Relaxed surfaces of Nd4Te3 (I-43d)

Miller indices refer to the conventional cell with roughly a = 9.4 Å. A slab's termination, or an adsorbate's site, needn't be the most stable one. Unless it was free, the lattice is the bulk crystal's, which may come from another functional.

A (310) slab (24 Nd and 18 Te atoms), relaxed in RPBE with the first 16 atoms held:
42
Lattice="9.5254 0 0 -4.7627 15.061 0 0 0 24.2336" pbc="T T F"
Nd 7.824 5.164 10.449
Te 3.572 0.753 10.772
Nd 3.061 11.403 11.095
Te -2.381 7.907 11.902
Te 0 11.672 11.902
Nd 0.68 2.152 11.955
Nd 4.083 7.1 12.171
Nd 1.701 14.631 12.171
Te 1.191 5.271 12.278
Nd 4.083 3.442 12.385
Nd -3.061 10.973 12.385
Nd 0.68 8.391 12.601
Te 7.144 2.636 12.655
Te 4.763 13.931 12.655
Nd -1.701 14.201 13.461
Te 3.572 9.79 13.784
Te -1.195 6.859 7.733
Nd 2.896 2.334 8.315
Te -0.127 2.724 8.77
Te 2.369 13.776 8.878
Nd 5.604 8.072 9.071
Te -3.293 11.272 9.064
Nd 1.556 5.712 9.22
Nd -0.664 13.221 9.258
Te 4.737 4.797 9.433
Nd 6.439 1.796 9.515
Nd -0.612 9.348 9.546
Te 2.505 8.657 9.65
Nd -4.178 14.443 9.62
Nd -1.684 5.344 14.065
Te 2.386 1.898 14.95
Nd 0.572 11.148 14.934
Nd 6.459 8.751 15.04
Nd 8.782 1.239 15.052
Nd 1.747 4.967 15.233
Te 4.858 5.751 15.212
Nd 4.085 12.414 15.279
Nd 5.501 2.388 15.385
Te 1.389 14.296 15.479
Te -2.406 11.827 15.692
Te -0.122 7.697 15.795
Nd 2.919 8.226 16.256

A (310) slab with N added as an adsorbate (1 N, 24 Nd and 18 Te atoms), relaxed in RPBE with the first 27 atoms held:
43
Lattice="9.5254 0 0 -4.7627 15.061 0 0 0 24.2336" pbc="T T F"
Te -1.195 6.859 6.483
Nd 2.896 2.334 7.065
Te -0.127 2.724 7.52
Te 2.369 13.776 7.628
Nd 5.604 8.072 7.821
Te -3.293 11.272 7.814
Nd 1.556 5.712 7.97
Nd -0.664 13.221 8.008
Te 4.737 4.797 8.183
Nd 6.439 1.796 8.265
Nd -0.612 9.348 8.296
Te 2.505 8.657 8.4
Nd -4.178 14.443 8.37
Nd 7.824 5.164 9.199
Te 3.572 0.753 9.522
Nd 3.061 11.403 9.845
Nd 0.68 2.152 10.705
Te -2.381 7.907 10.652
Te 0 11.672 10.652
Nd 4.083 7.1 10.921
Nd 1.701 14.631 10.921
Te 1.191 5.271 11.028
Nd 4.083 3.442 11.135
Nd -3.061 10.973 11.135
Te 7.144 2.636 11.405
Nd 0.68 8.391 11.351
Te 4.763 13.931 11.405
Nd -1.711 14.373 12.345
Te 3.708 9.741 12.378
Nd 7.819 5.365 12.831
Nd 8.772 1.299 13.797
Te 2.356 2.004 13.774
Nd 6.487 8.751 13.811
Nd 0.447 11.278 13.876
Nd 1.808 5.036 13.968
Te 4.863 5.862 14.038
Nd 5.483 2.527 14.15
Nd 3.804 12.301 14.192
Te 1.289 14.465 14.181
Te -2.593 11.87 14.454
Te -0.092 7.681 14.551
Nd 2.785 8.791 15.181
N 2.312 10.901 15.197

A (310) slab with N added as an adsorbate (1 N, 24 Nd and 18 Te atoms), relaxed in RPBE with the first 26 atoms held:
43
Lattice="9.5254 0 0 -4.7627 15.061 0 0 0 24.2336" pbc="T T F"
Nd 2.919 8.226 6.728
Te -0.122 7.697 7.189
Te -2.406 11.827 7.292
Te 1.389 14.296 7.504
Nd 5.501 2.388 7.599
Nd 4.085 12.414 7.704
Nd 1.747 4.967 7.751
Te 4.858 5.751 7.772
Nd 8.782 1.239 7.931
Nd 6.459 8.751 7.944
Te 2.386 1.898 8.034
Nd 0.572 11.148 8.05
Nd -1.684 5.344 8.919
Te 3.572 9.79 9.199
Nd -1.701 14.201 9.522
Te 7.144 2.636 10.329
Te 4.763 13.931 10.329
Nd 0.68 8.391 10.382
Nd 4.083 3.442 10.598
Nd -3.061 10.973 10.598
Te 1.191 5.271 10.705
Nd 4.083 7.1 10.812
Nd 1.701 14.631 10.812
Nd 0.68 2.152 11.028
Te -2.381 7.907 11.082
Te 0 11.672 11.082
Nd 3.051 11.281 12.003
Te 3.649 0.805 12.054
Nd 7.742 5.136 12.505
Te 2.465 8.578 13.39
Nd -0.643 9.318 13.442
Nd 6.417 1.805 13.484
Te 4.681 4.685 13.62
Nd -4.319 14.368 13.562
Nd 1.545 5.665 13.756
Nd 5.574 7.963 13.92
Te -3.424 11.133 13.859
Nd -0.967 13.351 13.905
Te 2.167 13.747 14.114
Te -0.146 2.748 14.189
Nd 2.75 1.794 14.865
N -2.462 14.736 14.901
Te -1.201 6.808 15.222

A (310) slab (24 Nd and 18 Te atoms), relaxed in RPBE with the first 27 atoms held:
42
Lattice="9.5254 0 0 -4.7627 15.061 0 0 0 24.2336" pbc="T T F"
Te -1.195 6.859 6.483
Nd 2.896 2.334 7.065
Te -0.127 2.724 7.52
Te 2.369 13.776 7.628
Nd 5.604 8.072 7.821
Te -3.293 11.272 7.814
Nd 1.556 5.712 7.97
Nd -0.664 13.221 8.008
Te 4.737 4.797 8.183
Nd 6.439 1.796 8.265
Nd -0.612 9.348 8.296
Te 2.505 8.657 8.4
Nd -4.178 14.443 8.37
Nd 7.824 5.164 9.199
Te 3.572 0.753 9.522
Nd 3.061 11.403 9.845
Nd 0.68 2.152 10.705
Te -2.381 7.907 10.652
Te 0 11.672 10.652
Nd 4.083 7.1 10.921
Nd 1.701 14.631 10.921
Te 1.191 5.271 11.028
Nd 4.083 3.442 11.135
Nd -3.061 10.973 11.135
Te 7.144 2.636 11.405
Nd 0.68 8.391 11.351
Te 4.763 13.931 11.405
Te 3.562 9.797 12.42
Nd -1.67 14.3 12.365
Nd 7.824 5.357 12.81
Te 2.375 1.98 13.743
Nd 0.553 11.167 13.68
Nd 8.788 1.213 13.789
Nd 6.43 8.767 13.775
Nd 1.75 5.031 13.988
Te 4.85 5.793 13.978
Nd 4.06 12.379 14.022
Nd 5.505 2.413 14.147
Te 1.37 14.317 14.221
Te -0.151 7.717 14.543
Te -2.427 11.832 14.455
Nd 2.873 8.328 14.951

A (310) slab with H added as an adsorbate (1 H, 24 Nd and 18 Te atoms), relaxed in RPBE with the first 26 atoms held:
43
Lattice="9.5254 0 0 -4.7627 15.061 0 0 0 24.2336" pbc="T T F"
Nd 2.919 8.226 6.728
Te -0.122 7.697 7.189
Te -2.406 11.827 7.292
Te 1.389 14.296 7.504
Nd 5.501 2.388 7.599
Nd 4.085 12.414 7.704
Nd 1.747 4.967 7.751
Te 4.858 5.751 7.772
Nd 8.782 1.239 7.931
Nd 6.459 8.751 7.944
Te 2.386 1.898 8.034
Nd 0.572 11.148 8.05
Nd -1.684 5.344 8.919
Te 3.572 9.79 9.199
Nd -1.701 14.201 9.522
Te 7.144 2.636 10.329
Te 4.763 13.931 10.329
Nd 0.68 8.391 10.382
Nd 4.083 3.442 10.598
Nd -3.061 10.973 10.598
Te 1.191 5.271 10.705
Nd 4.083 7.1 10.812
Nd 1.701 14.631 10.812
Nd 0.68 2.152 11.028
Te -2.381 7.907 11.082
Te 0 11.672 11.082
Te 3.582 0.779 12.028
Nd 3.074 11.327 12.013
Nd 7.743 5.145 12.506
Te 2.473 8.588 13.375
Nd -0.63 9.373 13.44
Nd -4.239 14.435 13.4
Nd 6.416 1.787 13.469
Te 4.687 4.736 13.622
Nd -0.756 13.351 13.739
Nd 1.519 5.645 13.764
Nd 5.586 8.061 13.905
Te -3.335 11.253 13.897
Te 2.307 13.769 14.106
Te -0.145 2.723 14.205
Nd 2.875 2.118 14.595
H -2.369 14.815 14.835
Te -1.218 6.85 15.217

A (310) slab with H added as an adsorbate (1 H, 24 Nd and 18 Te atoms), relaxed in RPBE with the first 27 atoms held:
43
Lattice="9.5254 0 0 -4.7627 15.061 0 0 0 24.2336" pbc="T T F"
Te -1.195 6.859 6.483
Nd 2.896 2.334 7.065
Te -0.127 2.724 7.52
Te 2.369 13.776 7.628
Nd 5.604 8.072 7.821
Te -3.293 11.272 7.814
Nd 1.556 5.712 7.97
Nd -0.664 13.221 8.008
Te 4.737 4.797 8.183
Nd 6.439 1.796 8.265
Nd -0.612 9.348 8.296
Te 2.505 8.657 8.4
Nd -4.178 14.443 8.37
Nd 7.824 5.164 9.199
Te 3.572 0.753 9.522
Nd 3.061 11.403 9.845
Nd 0.68 2.152 10.705
Te -2.381 7.907 10.652
Te 0 11.672 10.652
Nd 4.083 7.1 10.921
Nd 1.701 14.631 10.921
Te 1.191 5.271 11.028
Nd 4.083 3.442 11.135
Nd -3.061 10.973 11.135
Te 7.144 2.636 11.405
Nd 0.68 8.391 11.351
Te 4.763 13.931 11.405
Te 3.621 9.768 12.354
Nd -1.679 14.315 12.359
Nd 7.822 5.364 12.823
Nd 0.522 11.162 13.72
Nd 8.788 1.21 13.779
Te 2.369 1.991 13.75
Nd 6.473 8.769 13.796
Nd 1.754 5.047 13.992
Te 4.848 5.82 14.037
Nd 3.996 12.285 14.047
Nd 5.499 2.42 14.141
Te 1.361 14.333 14.212
Te -2.457 11.848 14.442
Te -0.094 7.722 14.547
Nd 2.948 8.448 14.933
H 2.398 10.796 15.147

A (310) slab with OH added as an adsorbate (1 H, 24 Nd, 1 O and 18 Te atoms), relaxed in RPBE with the first 26 atoms held:
44
Lattice="9.5254 0 0 -4.7627 15.061 0 0 0 24.2336" pbc="T T F"
Nd 2.919 8.226 6.728
Te -0.122 7.697 7.189
Te -2.406 11.827 7.292
Te 1.389 14.296 7.504
Nd 5.501 2.388 7.599
Nd 4.085 12.414 7.704
Nd 1.747 4.967 7.751
Te 4.858 5.751 7.772
Nd 8.782 1.239 7.931
Nd 6.459 8.751 7.944
Te 2.386 1.898 8.034
Nd 0.572 11.148 8.05
Nd -1.684 5.344 8.919
Te 3.572 9.79 9.199
Nd -1.701 14.201 9.522
Te 7.144 2.636 10.329
Te 4.763 13.931 10.329
Nd 0.68 8.391 10.382
Nd 4.083 3.442 10.598
Nd -3.061 10.973 10.598
Te 1.191 5.271 10.705
Nd 4.083 7.1 10.812
Nd 1.701 14.631 10.812
Nd 0.68 2.152 11.028
Te -2.381 7.907 11.082
Te 0 11.672 11.082
Te 3.578 0.78 12.037
Nd 3.066 11.336 12.003
Nd 7.731 5.149 12.506
Te 2.475 8.606 13.373
Nd -0.625 9.368 13.44
Nd -4.227 14.445 13.399
Nd 6.412 1.811 13.452
Te 4.667 4.723 13.636
Nd -0.738 13.325 13.714
Nd 1.512 5.68 13.764
Nd 5.583 8.051 13.905
Te -3.348 11.241 13.902
Te 2.319 13.791 14.118
Te -0.154 2.757 14.197
Nd 2.839 2.087 14.619
O -2.378 14.739 15.147
Te -1.224 6.853 15.222
H -2.625 14.354 16.003

A (310) slab with OH added as an adsorbate (1 H, 24 Nd, 1 O and 18 Te atoms), relaxed in RPBE with the first 27 atoms held:
44
Lattice="9.5254 0 0 -4.7627 15.061 0 0 0 24.2336" pbc="T T F"
Te -1.195 6.859 6.483
Nd 2.896 2.334 7.065
Te -0.127 2.724 7.52
Te 2.369 13.776 7.628
Nd 5.604 8.072 7.821
Te -3.293 11.272 7.814
Nd 1.556 5.712 7.97
Nd -0.664 13.221 8.008
Te 4.737 4.797 8.183
Nd 6.439 1.796 8.265
Nd -0.612 9.348 8.296
Te 2.505 8.657 8.4
Nd -4.178 14.443 8.37
Nd 7.824 5.164 9.199
Te 3.572 0.753 9.522
Nd 3.061 11.403 9.845
Nd 0.68 2.152 10.705
Te -2.381 7.907 10.652
Te 0 11.672 10.652
Nd 4.083 7.1 10.921
Nd 1.701 14.631 10.921
Te 1.191 5.271 11.028
Nd 4.083 3.442 11.135
Nd -3.061 10.973 11.135
Te 7.144 2.636 11.405
Nd 0.68 8.391 11.351
Te 4.763 13.931 11.405
Nd -1.684 14.304 12.346
Te 3.619 9.774 12.368
Nd 7.804 5.36 12.825
Te 2.377 1.962 13.746
Nd 0.538 11.166 13.721
Nd 8.791 1.211 13.778
Nd 6.472 8.75 13.78
Nd 1.74 4.989 13.988
Nd 4.016 12.316 14.032
Nd 5.498 2.437 14.144
Te 4.818 5.834 14.053
Te 1.35 14.351 14.216
Te -0.1 7.669 14.548
Te -2.444 11.83 14.451
Nd 2.908 8.467 14.948
O 2.375 10.867 15.455
H 2.125 11.238 16.318

A (310) slab with OH added as an adsorbate (1 H, 24 Nd, 1 O and 18 Te atoms), relaxed in RPBE with the first 26 atoms held:
44
Lattice="9.5254 0 0 -4.7627 15.061 0 0 0 24.2336" pbc="T T F"
Nd 2.919 8.226 6.728
Te -0.122 7.697 7.189
Te -2.406 11.827 7.292
Te 1.389 14.296 7.504
Nd 5.501 2.388 7.599
Nd 4.085 12.414 7.704
Nd 1.747 4.967 7.751
Te 4.858 5.751 7.772
Nd 8.782 1.239 7.931
Nd 6.459 8.751 7.944
Te 2.386 1.898 8.034
Nd 0.572 11.148 8.05
Nd -1.684 5.344 8.919
Te 3.572 9.79 9.199
Nd -1.701 14.201 9.522
Te 7.144 2.636 10.329
Te 4.763 13.931 10.329
Nd 0.68 8.391 10.382
Nd 4.083 3.442 10.598
Nd -3.061 10.973 10.598
Te 1.191 5.271 10.705
Nd 4.083 7.1 10.812
Nd 1.701 14.631 10.812
Nd 0.68 2.152 11.028
Te -2.381 7.907 11.082
Te 0 11.672 11.082
Nd 3.131 11.356 11.984
Te 3.535 0.737 12.108
Nd 7.721 5.126 12.482
Te 2.448 8.603 13.326
Nd 6.376 1.8 13.447
Nd -4.199 14.459 13.353
Te 4.667 4.78 13.556
Nd -0.627 9.447 13.647
Nd 1.466 5.669 13.759
Te -3.512 11.279 13.845
Nd -0.684 13.173 13.815
Nd 5.543 8.081 13.892
Te 2.359 13.829 14.091
Te -0.188 2.733 14.202
Nd 2.832 2.281 14.596
O -0.109 11.237 15.073
Te -1.288 6.82 15.207
H 0.775 11.283 15.471

A (100) slab (48 Nd and 36 Te atoms), relaxed in r2SCAN+rVV10 with the first 30 atoms held:
84
Lattice="9.3846 0 0 0 18.7692 0 0 0 29.5969" pbc="T T F"
Te 7.038 0 12.452
Te 7.038 9.385 12.452
Nd 7.708 3.016 12.956
Nd 6.369 6.369 12.956
Nd 7.708 12.4 12.956
Nd 6.369 15.754 12.956
Te 4.692 3.519 13.625
Te 0 5.865 13.625
Te 4.692 12.904 13.625
Te 0 15.25 13.625
Nd 1.677 3.016 14.295
Nd 3.016 6.369 14.295
Nd 1.677 12.4 14.295
Nd 3.016 15.754 14.295
Te 2.346 0 14.798
Te 2.346 9.385 14.798
Nd 5.362 0.67 15.302
Nd 8.715 8.715 15.302
Nd 5.362 10.054 15.302
Nd 8.715 18.1 15.302
Te 8.212 2.346 15.972
Te 5.865 7.038 15.972
Te 8.212 11.731 15.972
Te 5.865 16.423 15.972
Nd 5.362 4.023 16.641
Nd 8.715 5.362 16.641
Nd 5.362 13.407 16.641
Nd 8.715 14.746 16.641
Te 2.346 4.692 17.145
Te 2.346 14.077 17.145
Te 2.345 14.076 7.848
Nd 1.813 1.853 8.492
Nd 2.883 7.533 8.494
Nd 1.802 11.074 8.486
Nd 2.887 17.078 8.486
Te 4.771 0.938 8.682
Te 9.305 8.444 8.687
Te 4.758 10.192 8.673
Te 9.32 17.966 8.669
Nd 7.669 1.706 9.765
Nd 6.407 7.676 9.764
Nd 7.634 11.055 9.762
Nd 6.442 17.102 9.761
Te 7.039 4.691 10.115
Te 7.039 14.078 10.076
Nd 4.06 4.015 10.528
Nd 0.631 5.37 10.53
Nd 4.083 13.399 10.513
Nd 0.611 14.753 10.514
Te 1.168 2.363 11.345
Te 3.525 7.022 11.347
Te 1.161 11.749 11.322
Te 3.533 16.403 11.321
Nd 4.013 0.697 11.849
Nd 4.02 10.082 11.84
Nd 0.674 18.072 11.835
Nd 0.678 8.687 11.853
Nd 1.655 1.666 17.75
Nd 3.032 7.717 17.739
Nd 1.661 11.053 17.735
Nd 3.037 17.103 17.745
Te 4.717 1.182 18.264
Te 9.353 8.215 18.268
Te 4.726 10.555 18.268
Te 9.36 17.588 18.264
Nd 7.734 1.7 19.066
Nd 6.356 7.623 19.104
Nd 7.721 11.149 19.103
Nd 6.342 17.069 19.064
Te 7.036 4.663 19.506
Te 7.041 14.108 19.507
Nd 4.027 4.067 19.83
Nd 0.648 5.336 19.816
Nd 4.045 13.433 19.814
Nd 0.665 14.704 19.828
Te 1.396 2.467 20.895
Te 3.241 6.963 20.896
Te 1.45 11.808 20.895
Te 3.299 16.302 20.892
Nd 4.003 0.531 21.086
Nd 0.61 8.822 21.115
Nd 4.08 9.948 21.115
Nd 0.695 18.239 21.085
Te 7.038 9.386 21.761

A (310) slab (32 Nd and 24 Te atoms), relaxed in r2SCAN+rVV10 with the first 25 atoms held:
56
Lattice="9.3846 0 0 -4.6923 14.8384 0 0 0 27.0722" pbc="T T F"
Te -2.346 7.79 11.841
Te 0 11.5 11.841
Nd 0.67 2.121 11.893
Nd 4.023 6.996 12.107
Nd 1.677 14.415 12.107
Te 1.173 5.193 12.212
Nd 4.023 3.391 12.317
Nd -3.016 10.81 12.317
Nd 0.67 8.266 12.53
Te 7.038 2.597 12.582
Te 4.692 13.725 12.582
Nd -1.677 13.991 13.377
Te 3.519 9.645 13.695
Nd 7.708 5.298 14.014
Te 2.346 1.855 14.808
Te 4.692 5.564 14.808
Nd 0.67 11.024 14.861
Nd 8.715 1.06 15.074
Nd 6.369 8.48 15.074
Te 1.173 14.096 15.179
Nd 1.677 4.875 15.284
Nd 4.023 12.294 15.284
Nd 5.362 2.331 15.498
Te 0 7.79 15.55
Te -2.346 11.5 15.55
Te -1.21 6.73 7.768
Nd 2.84 2.263 8.326
Te -0.164 2.669 8.779
Te 2.311 13.561 8.868
Nd 5.492 7.961 9.029
Te -3.311 11.106 9.076
Nd 1.493 5.539 9.186
Nd -0.705 13.039 9.219
Te 4.644 4.715 9.427
Nd 6.308 1.744 9.505
Nd -0.594 9.231 9.512
Te 2.432 8.454 9.57
Nd -4.131 14.233 9.594
Nd 7.65 5.086 10.466
Te 3.466 0.744 10.815
Nd 3.059 11.156 10.9
Nd 3.071 8.144 16.507
Te 8.168 3.717 16.586
Nd -1.656 14.154 16.924
Nd 5.261 5.037 17.79
Te 2.336 10.854 17.846
Nd 1.642 2.706 17.886
Nd -0.741 10.183 17.961
Te 4.776 14.564 18.02
Nd -0.691 6.293 18.136
Nd 1.666 13.873 18.123
Te 6.03 8.144 18.308
Nd 5.422 11.247 18.26
Te 2.32 5.728 18.53
Te 4.546 1.715 18.629
Nd 7.579 2.17 19.062

A (321) slab (40 Nd and 30 Te atoms), relaxed in r2SCAN+rVV10 with the first 22 atoms held:
70
Lattice="8.1273 0 0 -2.7091 20.2731 0 0 0 27.5668" pbc="T T F"
Nd 3.677 3.518 11.747
Nd 2.323 13.654 11.747
Te 2.032 10.318 12.149
Nd -1.741 15.514 12.105
Nd 0.968 17.894 12.282
Te 2.032 5.973 12.776
Te 6.095 9.231 13.403
Nd -0.387 11.894 13.359
Nd -0.387 4.138 13.536
Nd 2.514 0.724 13.717
Nd 6.578 0.724 13.717
Te 4.741 13.395 13.717
Te -2.032 18.463 13.717
Te 0.677 15.024 14.03
Nd 5.032 6.414 14.255
Nd 3.677 16.55 14.255
Nd 0.968 8.274 14.613
Te 4.741 3.077 14.657
Nd 3.677 10.654 14.791
Te 2.032 19.006 15.284
Te 0.677 1.991 15.911
Nd 2.323 4.653 15.867
Te 7.601 0.053 7.822
Te 3.535 3.375 8.331
Nd 4.755 6.209 8.466
Nd 2.427 18.561 8.595
Te 1.912 7.658 8.719
Te 3.241 12.701 8.657
Nd 5.089 15.198 8.83
Nd 1.295 15.261 8.904
Te 6.03 9.143 8.99
Nd 2.283 0.684 9.236
Nd 0.844 10.722 9.323
Nd 6.362 2.365 9.507
Te -0.686 17.591 9.488
Nd 1.115 4.803 9.81
Te -0.693 13.256 10.226
Nd 5.073 19.15 10.88
Nd 5.057 11.413 10.982
Te 3.39 16.519 10.96
Te 6.152 5.376 11.093
Te 4.731 0.35 11.19
Nd 3.898 7.928 11.261
Nd -0.169 7.958 11.261
Te 0.658 2.01 11.499
Nd -0.381 17.191 16.09
Te -0.688 6.137 16.23
Te 0.634 11.249 16.221
Nd -1.563 13.789 16.246
Nd 2.505 13.764 16.244
Te 3.388 7.743 16.588
Nd 6.416 9.261 16.734
Nd 5.059 19.43 16.758
Nd 3.662 1.014 17.107
Te 4.648 16.115 17.155
Nd 6.332 3.383 17.3
Te 4.703 11.714 17.741
Nd 2.272 17.776 18.393
Nd 2.175 9.929 18.478
Te 0.724 14.973 18.524
Nd 1.1 6.421 18.696
Nd 5.259 6.473 18.699
Te 3.391 3.939 18.854
Te -0.622 19.239 18.89
Te 6.151 0.586 19.082
Nd 0.883 2.067 19.081
Nd -0.603 12.178 19.258
Nd 3.78 14.084 19.527
Nd -1.741 16.408 19.597
Te -0.646 8.851 19.754

A (211) slab (24 Nd and 18 Te atoms), relaxed in r2SCAN+rVV10 with the first 14 atoms held:
42
Lattice="8.1273 0 0 0 13.2718 0 0 0 26.1237" pbc="T T F"
Nd 2.323 7.583 11.591
Nd 6.386 12.325 11.591
Te 7.45 9.124 11.659
Te 3.386 10.783 11.659
Te 4.741 1.659 12.138
Te 0.677 4.977 12.138
Nd 2.323 0 13.231
Nd 6.386 6.636 13.231
Nd 7.741 2.371 13.507
Nd 3.677 4.265 13.507
Nd 1.16 9.954 14.054
Nd 5.223 9.954 14.054
Te 3.386 7.465 14.532
Te 7.45 12.442 14.532
Te 4.59 2.527 7.826
Te 0.526 4.109 7.826
Nd 7.448 1.077 7.871
Nd 3.384 5.558 7.871
Te 2.201 8.369 8.267
Te 6.265 11.539 8.267
Nd 7.905 6.69 9.464
Nd 3.841 13.217 9.464
Nd 5.024 9.083 9.674
Nd 0.96 10.825 9.674
Nd 2.534 3.335 10.275
Nd 6.597 3.301 10.275
Te 0.73 0.766 10.6
Te 4.793 5.87 10.6
Nd 5.054 0.97 15.419
Nd 0.99 5.666 15.419
Te 2.037 2.486 15.51
Te 6.1 4.15 15.51
Te 7.418 8.319 15.982
Te 3.354 11.588 15.982
Nd 4.951 6.672 17.025
Nd 0.887 13.236 17.025
Nd 2.186 8.97 17.345
Nd 6.25 10.938 17.345
Nd 3.897 3.342 17.801
Nd 7.96 3.294 17.801
Te 6.161 0.793 18.45
Te 2.097 5.843 18.45

A (310) slab (64 Nd and 48 Te atoms), relaxed in r2SCAN+rVV10 with the first 50 atoms held:
112
Lattice="15.5626 0 0 5.6591 17.8958 0 0 0 27.3907" pbc="T T F"
Te 13.794 5.481 11.841
Te 10.965 8.836 11.841
Te 16.624 14.428 11.841
Te 13.794 17.784 11.841
Nd 4.65 7.67 11.893
Nd 7.479 16.618 11.893
Nd 8.287 3.003 12.107
Nd 16.068 3.003 12.107
Nd 11.116 11.951 12.107
Nd 18.898 11.951 12.107
Te 7.428 6.264 12.212
Te 10.257 15.211 12.212
Nd 4.85 4.09 12.317
Nd 14.046 8.564 12.317
Nd 7.68 13.038 12.317
Nd 16.876 17.512 12.317
Nd 10.509 5.817 12.53
Nd 13.339 14.765 12.53
Te 14.502 0.336 12.582
Te 3.183 1.454 12.582
Te 17.331 9.283 12.582
Te 6.013 10.402 12.582
Nd 16.675 6.328 13.377
Nd 19.505 15.276 13.377
Te 10.965 2.684 13.695
Te 13.794 11.632 13.695
Nd 5.557 0.001 14.014
Nd 8.387 8.949 14.014
Te 6.72 2.796 14.808
Te 3.891 6.152 14.808
Te 9.55 11.744 14.808
Te 6.72 15.1 14.808
Nd 13.138 4.986 14.861
Nd 15.968 13.934 14.861
Nd 1.213 0.319 15.074
Nd 8.994 0.319 15.074
Nd 4.042 9.267 15.074
Nd 11.824 9.267 15.074
Te 15.916 3.579 15.179
Te 18.746 12.527 15.179
Nd 13.339 1.406 15.284
Nd 6.972 5.879 15.284
Nd 16.168 10.353 15.284
Nd 9.802 14.827 15.284
Nd 3.435 3.133 15.498
Nd 6.265 12.081 15.498
Te 10.257 6.599 15.55
Te 14.502 7.718 15.55
Te 13.087 15.547 15.55
Te 17.331 16.665 15.55
Te 12.436 17.028 7.767
Nd 4.105 5.563 8.322
Nd 6.988 14.472 8.332
Te 5.509 8.278 8.76
Te 8.239 17.239 8.779
Te 15.044 2.653 8.858
Te 17.91 11.597 8.869
Nd 8.763 1.349 9.039
Te 14.471 8.779 9.08
Nd 11.689 10.26 9.115
Te 17.242 17.711 9.076
Nd 15.434 5.685 9.246
Nd 18.304 14.638 9.23
Nd 10.483 14.788 9.188
Nd 7.513 5.75 9.264
Te 5.867 3.049 9.406
Nd 11.753 6.873 9.447
Te 8.775 11.981 9.396
Nd 2.571 2.401 9.508
Te 10.16 4.155 9.507
Nd 5.434 11.34 9.503
Nd 14.633 15.708 9.505
Nd 17.658 8.586 9.599
Te 12.998 13.047 9.608
Nd 20.477 17.54 9.596
Nd 5.367 0.102 10.47
Nd 8.231 9.006 10.471
Te 2.482 5.421 10.812
Te 5.327 14.358 10.809
Nd 12.518 2.675 10.887
Nd 15.387 11.599 10.893
Nd 9.687 3.569 16.508
Nd 12.473 12.521 16.491
Te 3.901 0.039 16.571
Te 6.741 9.001 16.591
Nd 16.837 6.285 16.921
Nd 19.717 15.25 16.919
Nd 6.07 2.405 17.791
Nd 8.874 11.369 17.794
Te 15.254 12.332 17.784
Te 12.474 3.425 17.882
Nd 4.927 6.584 17.892
Nd 12.729 6.565 17.946
Nd 15.452 15.45 17.885
Nd 7.742 15.523 17.879
Te 15.353 0.051 17.996
Te 18.091 9.033 17.985
Nd 15.559 3.206 18.127
Nd 9.03 7.702 18.14
Nd 18.311 12.314 18.201
Nd 11.838 16.692 18.165
Te 8.816 0.695 18.313
Nd 14.721 9.299 18.274
Te 11.592 9.685 18.311
Nd 12.001 0.327 18.352
Te 7.597 5.002 18.534
Te 10.419 13.972 18.52
Te 3.093 4.126 18.627
Te 5.988 13.022 18.617
Nd 2.692 1.1 19.076
Nd 5.408 10.037 19.052
Te 18.007 15.269 19.624

A (321) slab (40 Nd and 30 Te atoms), relaxed in r2SCAN+rVV10 with the first 26 atoms held:
70
Lattice="8.1273 0 0 -2.7091 20.2731 0 0 0 27.4781" pbc="T T F"
Nd 0.968 8.274 11.522
Te 4.741 3.077 11.567
Nd 3.677 10.654 11.7
Te 2.032 19.006 12.194
Te 0.677 1.991 12.821
Nd 2.323 4.653 12.776
Nd -0.387 17.17 12.954
Te -0.677 6.154 13.134
Te 0.677 11.223 13.134
Nd -1.549 13.757 13.134
Nd 2.514 13.757 13.134
Te 3.386 7.783 13.448
Nd 6.386 9.31 13.672
Nd 5.032 19.447 13.672
Nd 3.677 1.033 14.03
Te 4.741 16.11 14.075
Nd 6.386 3.414 14.208
Te 4.741 11.766 14.702
Te 0.677 15.024 15.329
Nd 2.323 17.686 15.284
Nd 2.323 9.93 15.462
Te 3.386 3.982 15.642
Nd 1.16 6.516 15.642
Nd 5.223 6.516 15.642
Te -0.677 19.187 15.642
Te 6.095 0.543 15.956
Te 3.59 16.378 7.731
Nd 4.767 19.23 7.883
Te 4.626 0.409 8.132
Te 5.938 5.528 8.085
Nd 5.23 11.282 8.08
Nd -0.322 8.041 8.236
Nd 4.012 8.147 8.315
Te 0.614 1.909 8.408
Nd 3.57 3.49 8.738
Nd 2.344 13.7 8.705
Te 1.98 10.436 8.878
Nd -1.716 15.33 8.936
Nd 1.144 17.804 9.199
Te 2.035 6.049 9.606
Nd -0.385 11.917 10.324
Nd -0.353 4.191 10.387
Te 6.113 9.258 10.427
Te -1.927 18.405 10.487
Te 4.724 13.384 10.643
Nd 2.548 0.724 10.674
Nd 6.614 0.685 10.673
Te 0.677 15.032 10.926
Nd 3.752 16.568 11.124
Nd 5.023 6.41 11.17
Nd 0.999 2.035 16.154
Nd -0.337 12.173 16.156
Nd 3.662 14.031 16.514
Te -0.753 8.854 16.557
Nd -1.799 16.432 16.707
Te 7.437 4.496 17.154
Nd 4.992 10.514 17.785
Nd 4.954 2.728 17.926
Te 3.423 7.739 17.916
Te 3.367 16.946 18.216
Nd 1.117 19.448 18.154
Nd 5.264 19.508 18.162
Te 2.098 11.988 18.31
Te 6.146 13.529 18.472
Nd 0.838 15.124 18.572
Nd 2.142 4.947 18.674
Nd 6.474 6.839 18.943
Nd 0.958 9.171 19.01
Te 2.138 1.7 19.14
Te -0.852 17.514 19.622
